Relaxed structures: Im-3m Na(111) on Pnma Nb2C(100)

1 cell of Na(111) on 2 of Nb2C(100), with [1-10] along [011]; the film is strained by +4.4% and −3.1% in the plane and −0.2% along its normal. The learned potential PET-MAD placed the film on the substrate, for up to three pairs of terminations. DFT then relaxed up to 6 Å on each side of the interface, with the rest of the substrate held and the rest of the film rigid, and the same atoms of each slab alone.

The interface (C12Na10Nb24), relaxed in r2SCAN+rVV10:
46
Lattice="3.0879 4.9641 0 -3.0879 4.9641 0 0 0 40.32" pbc="T T F"
Nb -0.769 3.663 7.019
Nb -0.769 8.627 7.019
C 0.776 2.401 7.594
C 0.776 7.365 7.594
Nb -0.768 6.09 8.46
Nb 2.32 6.09 8.46
Nb 0.774 3.662 9.558
Nb 0.774 8.627 9.558
C -0.771 4.945 10.382
C 2.317 4.945 10.382
Nb -2.316 6.202 11.212
Nb 0.772 6.202 11.212
Nb -0.772 3.74 12.23
Nb 2.316 3.74 12.23
C -2.316 5.015 13.088
C 0.772 5.015 13.088
Nb -0.772 1.32 13.954
Nb -0.772 6.284 13.954
Nb -2.316 3.802 14.975
Nb 0.772 3.802 14.975
C -0.772 2.533 15.841
C -0.772 7.497 15.841
Nb 0.772 1.258 16.698
Nb 0.772 6.223 16.698
Nb -0.774 3.697 17.727
Nb -0.768 8.661 17.727
C 0.773 2.435 18.573
C 0.773 7.399 18.581
Nb -0.772 6.116 19.401
Nb 2.319 6.116 19.401
Nb 0.774 3.635 20.503
Nb 0.775 8.567 20.536
C -0.766 4.897 21.36
C 2.315 4.895 21.36
Nb -2.314 6.162 21.988
Nb 0.776 6.134 22.051
Na -0.728 3.743 23.644
Na 2.282 3.73 23.635
Na -2.338 6.001 25.387
Na 0.768 6.893 26.112
Na 0.865 3.726 27.599
Na -2.2 5.178 28.771
Na 0.889 6.794 30.006
Na 0.894 3.458 31.313
Na -2.194 5.077 32.299
Na 0.891 6.64 33.46

The strained slab of Im-3m Na(111) alone (Na10), relaxed in r2SCAN+rVV10:
10
Lattice="3.0879 4.9641 0 -3.0879 4.9641 0 0 0 24" pbc="T T F"
Na 0.951 7.125 6.652
Na 0.943 3.745 7.929
Na -2.144 5.359 8.845
Na 0.943 6.951 10.157
Na 0.935 3.574 11.465
Na -2.152 5.183 12.568
Na 0.937 6.799 13.802
Na 0.942 3.462 15.109
Na -2.145 5.081 16.095
Na 0.939 6.645 17.257

The interface (C12Na10Nb24), relaxed in r2SCAN+rVV10:
46
Lattice="3.0879 4.9641 0 -3.0879 4.9641 0 0 0 40.32" pbc="T T F"
Nb 0.775 3.639 7.034
Nb 0.775 8.603 7.034
C -0.771 4.913 7.617
C 2.316 4.913 7.617
Nb -2.316 6.149 8.49
Nb 0.772 6.149 8.49
Nb -0.772 3.706 9.578
Nb -0.772 8.671 9.578
C -2.317 5.025 10.374
C 0.771 5.025 10.374
Nb -0.772 1.32 11.233
Nb -0.772 6.284 11.233
Nb -2.316 3.802 12.257
Nb 0.772 3.802 12.257
C -0.772 2.533 13.123
C -0.772 7.497 13.123
Nb 0.772 1.258 13.98
Nb 0.772 6.223 13.98
Nb -0.772 3.706 14.987
Nb -0.772 8.67 14.987
C 0.772 2.431 15.844
C 0.772 7.395 15.844
Nb -0.772 6.126 16.71
Nb 2.316 6.126 16.71
Nb 0.773 3.647 17.744
Nb 0.771 8.611 17.744
C -0.772 4.909 18.61
C 2.316 4.905 18.613
Nb 0.772 1.252 19.409
Nb 0.773 6.216 19.409
Nb -0.772 3.8 20.52
Nb 2.317 3.787 20.533
C -2.31 5.075 21.369
C 0.768 5.073 21.367
Nb -0.772 1.353 22.017
Nb -0.769 6.312 22.056
Na 0.728 3.898 23.635
Na -2.273 3.921 23.654
Na 2.254 6.146 25.392
Na -0.811 7.018 26.065
Na -0.711 3.855 27.589
Na 2.399 5.305 28.764
Na -0.688 6.921 29.999
Na -0.683 3.584 31.305
Na 2.405 5.203 32.291
Na -0.686 6.767 33.453
